Relaxed structures from a DFT study of SiMe3(OMe) adsorbed on amorphous Si2N2O with 1.7 NH2, 3.4 OH and 3.4 NH per nm²

They can include metastable forms and reference structures, such as a clean host or a free molecule. Learned potentials proposed many of the starting structures, and made any amorphous part.

A slab (C4H36N38O19Si36), relaxed in r2SCAN+rVV10 with the first 43 atoms held:
133
Lattice="10.922 0 0 0.0679 10.7905 0 0 0 33" pbc="T T F"
H 0.708 9.594 5
H 10.115 7.177 5.79
N 0.896 10.101 5.853
H 7.609 5.787 5.981
H 4.85 7.588 6.139
H 3.106 3.447 6.18
H 0.412 4.178 6.151
H 6.426 8.573 6.28
H 3.903 5.499 6.486
H 7.761 3.693 6.649
O 9.733 1.228 6.785
H 4.053 0.94 6.923
N 7.094 8.241 6.956
Si 10.594 10.637 6.956
N 2.712 3.195 7.079
Si 4.576 6.609 7.206
Si 7.427 6.565 7.23
Si 10.137 7.73 7.165
N 9.49 9.339 7.226
N 7.232 0.273 7.261
Si 1.631 9.395 7.302
H 3.095 9.39 7.338
N 7.762 3.068 7.436
Si 1.142 3.917 7.402
H 6.286 0.528 7.525
Si 8.35 1.5 7.583
N 0.922 7.84 7.628
Si 3.59 1.934 7.909
Si 7.85 9.495 7.861
N 6.018 6.035 8.082
N 8.939 6.819 8.06
N 0.775 10.541 8.269
N 3.588 7.161 8.469
O 0.424 2.97 8.571
N 1.164 5.246 8.554
Si 1.85 6.815 8.665
O 4.874 2.335 8.835
O 2.588 1.441 9.069
Si 8.107 3.356 9.133
N 8.503 1.684 9.304
N 9.365 4.446 9.44
Si 9.002 6.091 9.548
Si 0.161 4.258 9.594
Si 1.459 0.439 9.608
N 7.652 9.657 9.609
Si 6.163 5.466 9.729
N 6.686 3.827 9.954
Si 3.831 7.171 10.188
Si 7.765 0.536 10.253
Si 5.567 2.565 10.289
O 10.335 6.607 10.293
N 2.1 7.253 10.348
O 2.45 10.033 10.27
N 7.524 6.309 10.388
O 4.795 5.887 10.498
N 0.436 1.042 10.887
N 6.261 1.104 10.963
O 4.383 8.368 11.144
Si 1.804 8.779 11.066
N 0.134 9.108 11.071
O 4.595 3.354 11.302
N 0.42 4.024 11.322
Si 7.955 9.208 11.318
N 8.796 10.727 11.534
Si 10.423 7.641 11.554
Si 10.464 10.614 11.677
Si 0.833 2.424 11.866
Si 8.008 6.413 12.031
N 8.824 7.917 11.974
N 2.449 2.236 12.344
Si 5.914 0.172 12.442
N 6.62 9.327 12.403
Si 3.69 3.37 12.613
Si 10.737 5.074 12.72
N 0.359 6.744 12.71
N 2.303 8.678 12.721
Si 3.978 8.976 12.658
N 8.976 5.156 12.768
N 4.3 10.683 12.759
O 3.201 4.822 13.116
O 10.887 2.153 13.252
N 6.861 6.458 13.275
O 10.719 10.469 13.306
Si 3.239 1.129 13.428
O 6.603 0.981 13.694
Si 6.441 8.095 13.7
O 6.769 3.705 13.793
Si 1.37 7.673 13.782
N 4.375 2.414 13.897
Si 7.663 5.056 13.976
N 4.768 8.213 13.955
N 0.624 4.565 14.147
Si 0.318 0.886 14.219
Si 6.041 2.358 14.363
H 4.244 7.453 14.387
N 1.997 0.683 14.523
Si 2.256 5.012 14.465
H 10.77 9.077 14.534
H 0.339 3.692 14.56
N 2.355 6.682 14.786
O 0.51 8.484 14.915
O 7.36 8.427 15.005
H 2.265 10.759 15.214
H 3.371 3.392 15.443
O 10.459 1.003 15.639
H 9.504 1.113 15.57
N 8.023 5.225 15.619
H 7.098 9.176 15.567
O 2.828 4.149 15.72
H 2.198 6.911 15.761
H 4.196 9.763 15.845
H 8.533 6.046 15.913
N 6.426 2.233 16.017
H 8.274 4.408 16.155
H 6.393 1.321 16.458
H 6.172 2.97 16.656
H 3.951 0.423 16.868
H 5.644 7.238 16.887
C 4.057 10.121 16.87
H 8.866 10.138 16.964
H 3.095 9.749 17.234
O 6.819 10.105 17.157
C 8.118 9.897 17.719
C 5.517 7.624 17.901
Si 5.454 9.484 17.912
H 8.258 8.852 18.011
H 4.591 7.208 18.308
H 6.34 7.234 18.505
H 8.268 10.539 18.591
H 5.329 0.435 19.677
C 5.39 10.133 19.658
H 4.476 9.8 20.156
H 6.233 9.78 20.256

A slab (C4H36N38O19Si36), relaxed in r2SCAN+rVV10 with the first 43 atoms held:
133
Lattice="10.922 0 0 0.0679 10.7905 0 0 0 33" pbc="T T F"
H 0.708 9.594 5
H 10.115 7.177 5.79
N 0.896 10.101 5.853
H 7.609 5.787 5.981
H 4.85 7.588 6.139
H 3.106 3.447 6.18
H 0.412 4.178 6.151
H 6.426 8.573 6.28
H 3.903 5.499 6.486
H 7.761 3.693 6.649
O 9.733 1.228 6.785
H 4.053 0.94 6.923
N 7.094 8.241 6.956
Si 10.594 10.637 6.956
N 2.712 3.195 7.079
Si 4.576 6.609 7.206
Si 7.427 6.565 7.23
Si 10.137 7.73 7.165
N 9.49 9.339 7.226
N 7.232 0.273 7.261
Si 1.631 9.395 7.302
H 3.095 9.39 7.338
N 7.762 3.068 7.436
Si 1.142 3.917 7.402
H 6.286 0.528 7.525
Si 8.35 1.5 7.583
N 0.922 7.84 7.628
Si 3.59 1.934 7.909
Si 7.85 9.495 7.861
N 6.018 6.035 8.082
N 8.939 6.819 8.06
N 0.775 10.541 8.269
N 3.588 7.161 8.469
O 0.424 2.97 8.571
N 1.164 5.246 8.554
Si 1.85 6.815 8.665
O 4.874 2.335 8.835
O 2.588 1.441 9.069
Si 8.107 3.356 9.133
N 8.503 1.684 9.304
N 9.365 4.446 9.44
Si 9.002 6.091 9.548
Si 0.161 4.258 9.594
Si 1.459 0.44 9.608
N 7.652 9.658 9.61
Si 6.163 5.466 9.729
N 6.686 3.828 9.954
Si 3.831 7.172 10.188
Si 7.764 0.536 10.254
Si 5.567 2.565 10.29
O 10.336 6.607 10.293
N 2.1 7.253 10.347
O 2.45 10.033 10.27
N 7.524 6.309 10.388
O 4.795 5.888 10.498
N 0.435 1.041 10.887
N 6.262 1.105 10.965
O 4.383 8.369 11.144
Si 1.804 8.779 11.066
N 0.134 9.108 11.071
O 4.595 3.355 11.302
N 0.419 4.023 11.323
Si 7.955 9.208 11.318
N 8.795 10.727 11.534
Si 10.423 7.641 11.553
Si 10.464 10.613 11.677
Si 0.831 2.422 11.867
Si 8.007 6.414 12.031
N 8.825 7.917 11.973
N 2.448 2.235 12.342
Si 5.915 0.172 12.444
N 6.621 9.328 12.405
Si 3.687 3.37 12.611
Si 10.737 5.073 12.72
N 0.359 6.743 12.709
N 2.303 8.677 12.72
Si 3.978 8.976 12.658
N 8.976 5.157 12.767
N 4.301 10.683 12.76
O 3.198 4.822 13.115
O 10.888 2.15 13.255
N 6.863 6.46 13.278
O 10.719 10.468 13.306
Si 3.239 1.129 13.427
O 6.602 0.984 13.697
Si 6.441 8.096 13.701
O 6.763 3.708 13.785
Si 1.371 7.673 13.781
N 4.373 2.415 13.895
Si 7.664 5.054 13.974
N 4.767 8.211 13.955
N 0.622 4.564 14.147
Si 0.32 0.883 14.221
Si 6.038 2.363 14.361
H 4.243 7.45 14.383
N 1.999 0.684 14.525
Si 2.254 5.011 14.465
H 10.781 9.087 14.524
H 0.332 3.695 14.564
N 2.353 6.681 14.786
O 0.508 8.485 14.912
O 7.358 8.433 15.006
H 2.269 10.765 15.22
H 3.368 3.391 15.442
H 9.506 1.031 15.588
O 10.467 0.987 15.645
N 8.029 5.204 15.617
H 7.097 9.187 15.562
O 2.827 4.149 15.72
H 2.195 6.911 15.761
H 8.56 6.006 15.925
H 4.203 9.728 15.864
N 6.415 2.248 16.018
H 8.242 4.375 16.151
H 6.39 1.336 16.459
H 6.144 2.983 16.652
H 3.961 0.419 16.841
H 8.858 9.767 16.893
C 4.08 10.119 16.88
H 5.699 7.269 16.967
O 6.846 10.158 17.123
H 3.129 9.749 17.275
C 8.16 10.058 17.679
Si 5.504 9.541 17.92
C 5.606 7.685 17.972
H 8.394 0.234 18.089
H 4.711 7.262 18.436
H 8.208 9.306 18.473
H 6.466 7.337 18.55
H 5.348 0.555 19.618
C 5.45 10.254 19.642
H 4.559 9.907 20.171
H 6.317 9.957 20.237

A slab (C4H36N38O19Si36), relaxed in r2SCAN+rVV10 with the first 43 atoms held:
133
Lattice="10.922 0 0 0.0679 10.7905 0 0 0 33" pbc="T T F"
H 0.708 9.594 5
H 10.115 7.177 5.79
N 0.896 10.101 5.853
H 7.609 5.787 5.981
H 4.85 7.588 6.139
H 3.106 3.447 6.18
H 0.412 4.178 6.151
H 6.426 8.573 6.28
H 3.903 5.499 6.486
H 7.761 3.693 6.649
O 9.733 1.228 6.785
H 4.053 0.94 6.923
N 7.094 8.241 6.956
Si 10.594 10.637 6.956
N 2.712 3.195 7.079
Si 4.576 6.609 7.206
Si 7.427 6.565 7.23
Si 10.137 7.73 7.165
N 9.49 9.339 7.226
N 7.232 0.273 7.261
Si 1.631 9.395 7.302
H 3.095 9.39 7.338
N 7.762 3.068 7.436
Si 1.142 3.917 7.402
H 6.286 0.528 7.525
Si 8.35 1.5 7.583
N 0.922 7.84 7.628
Si 3.59 1.934 7.909
Si 7.85 9.495 7.861
N 6.018 6.035 8.082
N 8.939 6.819 8.06
N 0.775 10.541 8.269
N 3.588 7.161 8.469
O 0.424 2.97 8.571
N 1.164 5.246 8.554
Si 1.85 6.815 8.665
O 4.874 2.335 8.835
O 2.588 1.441 9.069
Si 8.107 3.356 9.133
N 8.503 1.684 9.304
N 9.365 4.446 9.44
Si 9.002 6.091 9.548
Si 0.161 4.258 9.594
Si 1.458 0.441 9.607
N 7.651 9.66 9.612
Si 6.163 5.468 9.73
N 6.686 3.829 9.954
Si 3.834 7.177 10.187
Si 7.765 0.538 10.256
Si 5.567 2.566 10.289
O 10.338 6.605 10.289
N 2.103 7.255 10.347
O 2.452 10.037 10.271
N 7.524 6.311 10.39
O 4.797 5.893 10.5
N 0.431 1.041 10.883
N 6.265 1.109 10.972
O 4.386 8.378 11.138
Si 1.806 8.781 11.063
N 0.135 9.107 11.062
O 4.591 3.361 11.295
N 0.418 4.019 11.323
Si 7.959 9.213 11.321
Si 10.425 7.641 11.547
N 8.799 10.731 11.534
Si 10.466 10.611 11.675
Si 0.828 2.417 11.869
Si 8.005 6.42 12.033
N 8.828 7.92 11.97
N 2.447 2.229 12.332
N 6.637 9.338 12.421
Si 5.925 0.181 12.459
Si 3.678 3.373 12.599
Si 10.74 5.073 12.713
N 0.359 6.743 12.703
N 2.305 8.678 12.717
Si 3.981 8.974 12.659
N 8.981 5.157 12.756
N 4.31 10.681 12.769
O 3.187 4.825 13.104
O 10.895 2.139 13.262
N 6.878 6.469 13.296
O 10.731 10.457 13.299
Si 3.242 1.13 13.421
O 6.599 1.011 13.707
Si 6.447 8.118 13.715
O 6.755 3.733 13.812
Si 1.368 7.675 13.774
N 4.364 2.425 13.884
N 4.766 8.186 13.939
Si 7.689 5.059 13.974
N 0.617 4.562 14.146
Si 0.327 0.865 14.225
H 4.242 7.414 14.346
Si 6.021 2.385 14.361
N 2.01 0.684 14.526
Si 2.249 5.01 14.459
H 0.326 3.688 14.553
H 10.755 9.061 14.556
N 2.342 6.679 14.787
O 0.508 8.472 14.916
O 7.326 8.591 15.003
H 2.289 10.771 15.225
H 3.355 3.385 15.437
H 9.529 0.853 15.626
N 8.112 5.18 15.609
O 10.486 0.948 15.652
O 2.84 4.161 15.715
H 2.114 6.891 15.753
H 8.768 5.893 15.894
H 7.014 8.232 15.858
H 4.737 10.164 15.883
N 6.353 2.303 16.034
H 8.247 4.325 16.129
H 6.173 1.433 16.512
H 5.742 5.965 16.528
H 6.086 3.082 16.619
H 4.301 6.994 16.649
H 3.424 9.409 16.786
C 4.317 10.035 16.885
H 7.571 10.382 17.141
C 5.223 6.693 17.152
H 3.927 0.217 17.269
O 6.099 7.803 17.345
Si 5.573 9.237 18.014
H 4.974 6.228 18.11
C 7.125 10.253 18.131
H 6.874 0.45 18.56
H 7.865 9.753 18.761
H 3.921 8.282 19.601
C 4.818 8.9 19.683
H 4.525 9.833 20.172
H 5.522 8.387 20.341

A slab (C4H36N38O19Si36), relaxed in r2SCAN+rVV10 with the first 43 atoms held:
133
Lattice="10.922 0 0 0.0679 10.7905 0 0 0 33" pbc="T T F"
H 0.708 9.594 5
H 10.115 7.177 5.79
N 0.896 10.101 5.853
H 7.609 5.787 5.981
H 4.85 7.588 6.139
H 3.106 3.447 6.18
H 0.412 4.178 6.151
H 6.426 8.573 6.28
H 3.903 5.499 6.486
H 7.761 3.693 6.649
O 9.733 1.228 6.785
H 4.053 0.94 6.923
N 7.094 8.241 6.956
Si 10.594 10.637 6.956
N 2.712 3.195 7.079
Si 4.576 6.609 7.206
Si 7.427 6.565 7.23
Si 10.137 7.73 7.165
N 9.49 9.339 7.226
N 7.232 0.273 7.261
Si 1.631 9.395 7.302
H 3.095 9.39 7.338
N 7.762 3.068 7.436
Si 1.142 3.917 7.402
H 6.286 0.528 7.525
Si 8.35 1.5 7.583
N 0.922 7.84 7.628
Si 3.59 1.934 7.909
Si 7.85 9.495 7.861
N 6.018 6.035 8.082
N 8.939 6.819 8.06
N 0.775 10.541 8.269
N 3.588 7.161 8.469
O 0.424 2.97 8.571
N 1.164 5.246 8.554
Si 1.85 6.815 8.665
O 4.874 2.335 8.835
O 2.588 1.441 9.069
Si 8.107 3.356 9.133
N 8.503 1.684 9.304
N 9.365 4.446 9.44
Si 9.002 6.091 9.548
Si 0.161 4.258 9.594
Si 1.458 0.441 9.607
N 7.651 9.656 9.614
Si 6.161 5.466 9.729
N 6.686 3.828 9.955
Si 3.834 7.179 10.187
Si 7.764 0.535 10.253
Si 5.566 2.565 10.291
O 10.337 6.606 10.289
N 2.103 7.258 10.346
O 2.45 10.036 10.267
N 7.523 6.309 10.386
O 4.796 5.892 10.498
N 0.433 1.042 10.887
N 6.266 1.107 10.967
O 4.392 8.38 11.134
Si 1.804 8.784 11.065
N 0.132 9.108 11.069
O 4.601 3.359 11.308
N 0.422 4.015 11.323
Si 7.958 9.212 11.328
Si 10.424 7.638 11.55
N 8.797 10.731 11.534
Si 10.464 10.614 11.675
Si 0.836 2.415 11.872
Si 8 6.412 12.028
N 8.825 7.913 11.974
N 2.454 2.229 12.335
N 6.64 9.342 12.435
Si 5.932 0.19 12.461
Si 3.681 3.375 12.611
Si 10.754 5.073 12.708
N 0.37 6.738 12.695
N 2.307 8.692 12.715
Si 3.984 8.986 12.65
N 8.986 5.154 12.754
N 4.318 10.691 12.763
O 3.179 4.82 13.115
O 10.913 2.147 13.274
N 6.866 6.447 13.284
O 10.718 10.474 13.302
Si 3.248 1.13 13.424
O 6.613 1.04 13.692
Si 6.442 8.094 13.71
Si 1.375 7.674 13.773
N 4.364 2.427 13.897
N 4.767 8.207 13.937
O 6.742 3.768 13.957
Si 7.724 5.066 13.988
Si 0.336 0.869 14.233
N 0.61 4.579 14.159
Si 6.011 2.375 14.407
H 4.223 7.454 14.354
H 10.769 9.105 14.445
N 2.019 0.658 14.522
H 0.35 3.68 14.533
Si 2.249 5.031 14.478
N 2.349 6.692 14.774
O 0.458 8.48 14.862
O 7.324 8.491 15.031
H 2.284 10.69 15.168
H 3.353 3.393 15.434
H 7.783 7.743 15.434
N 8.339 5.326 15.555
H 9.331 5.522 15.62
H 9.548 0.885 15.652
O 10.508 0.947 15.666
O 2.827 4.157 15.723
H 2.364 7.02 15.742
N 6.297 2.193 16.078
H 5.048 9.826 16.116
H 5.108 6.62 16.161
H 8.056 4.708 16.301
H 6.136 1.278 16.476
H 5.959 2.904 16.71
H 0.863 8.977 17.149
C 5.121 6.695 17.249
C 5.092 9.808 17.208
O 2.732 8.169 17.313
H 6.146 9.856 17.496
H 4.606 5.815 17.645
H 6.165 6.661 17.569
H 4.587 10.692 17.607
H 2.094 10.123 17.708
C 1.745 9.086 17.777
Si 4.3 8.248 17.86
H 1.482 8.877 18.819
C 4.304 8.288 19.727
H 3.788 7.42 20.144
H 5.327 8.283 20.112
H 3.818 9.186 20.115
